Relaxed surfaces of Ca5Pd2Sb (I4/mcm)

Miller indices refer to the conventional cell with roughly a = 7.9 Å, c = 14.5 Å. A slab's termination, or an adsorbate's site, needn't be the most stable one. Unless it was free, the lattice is the bulk crystal's, which may come from another functional.

A (001) slab with NH3 added as an adsorbate (Ca20H3NPd8Sb4), relaxed in r2SCAN with the first 26 atoms held:
36
Lattice="7.849 0 0 0 7.849 0 0 0 27.8684" pbc="T T F"
Ca 2.575 1.349 6.351
Ca 6.5 2.575 6.351
Ca 1.349 5.274 6.351
Ca 5.274 6.5 6.351
Pd 4.91 0.986 8.172
Pd 0.986 2.939 8.172
Pd 6.863 4.91 8.172
Pd 2.939 6.863 8.172
Ca 0 0 8.394
Ca 3.925 3.925 8.394
Ca 2.594 1.331 10.229
Ca 6.518 2.594 10.229
Ca 1.331 5.255 10.229
Ca 5.255 6.518 10.229
Sb 0 0 11.866
Sb 3.925 3.925 11.866
Ca 5.255 1.331 13.503
Ca 1.331 2.594 13.503
Ca 6.518 5.255 13.503
Ca 2.594 6.518 13.503
Ca 0 0 15.487
Pd 2.955 0.969 15.487
Pd 6.88 2.955 15.487
Ca 3.925 3.925 15.487
Pd 0.969 4.894 15.487
Pd 4.894 6.88 15.487
Ca 5.226 1.301 17.631
Ca 1.378 2.553 17.56
Ca 6.48 5.3 17.556
Ca 2.617 6.541 17.623
Sb 7.845 0.003 18.644
Sb 3.933 3.933 18.644
N 3.804 0.13 19.613
H 2.845 7.835 19.943
H 4.029 1.05 20.002
H 4.391 7.303 20.098

A (001) slab with NH3 added as an adsorbate (Ca20H3NPd8Sb4), relaxed in r2SCAN with the first 22 atoms held:
36
Lattice="7.849 0 0 0 7.849 0 0 0 27.8684" pbc="T T F"
Sb 0 0 6.726
Sb 3.925 3.925 6.726
Ca 5.327 1.403 7.785
Ca 1.403 2.522 7.785
Ca 6.447 5.327 7.785
Ca 2.522 6.447 7.785
Ca 0 0 9.881
Pd 2.955 0.969 9.881
Pd 6.88 2.955 9.881
Ca 3.925 3.925 9.881
Pd 0.969 4.894 9.881
Pd 4.894 6.88 9.881
Ca 5.255 1.331 11.866
Ca 1.331 2.594 11.866
Ca 6.518 5.255 11.866
Ca 2.594 6.518 11.866
Sb 0 0 13.503
Sb 3.925 3.925 13.503
Ca 2.594 1.331 15.14
Ca 6.518 2.594 15.14
Ca 1.331 5.255 15.14
Ca 5.255 6.518 15.14
Ca 3.922 3.938 16.978
Ca 0.014 7.847 16.98
Pd 4.911 0.988 17.178
Pd 0.991 2.955 17.197
Pd 6.88 4.916 17.198
Pd 2.939 6.865 17.189
Ca 2.588 1.362 18.998
Ca 6.5 2.576 19.007
Ca 5.283 6.514 18.995
Ca 1.364 5.288 19.119
N 1.407 5.474 21.635
H 1.008 6.366 21.919
H 2.354 5.441 22.002
H 0.878 4.746 22.108
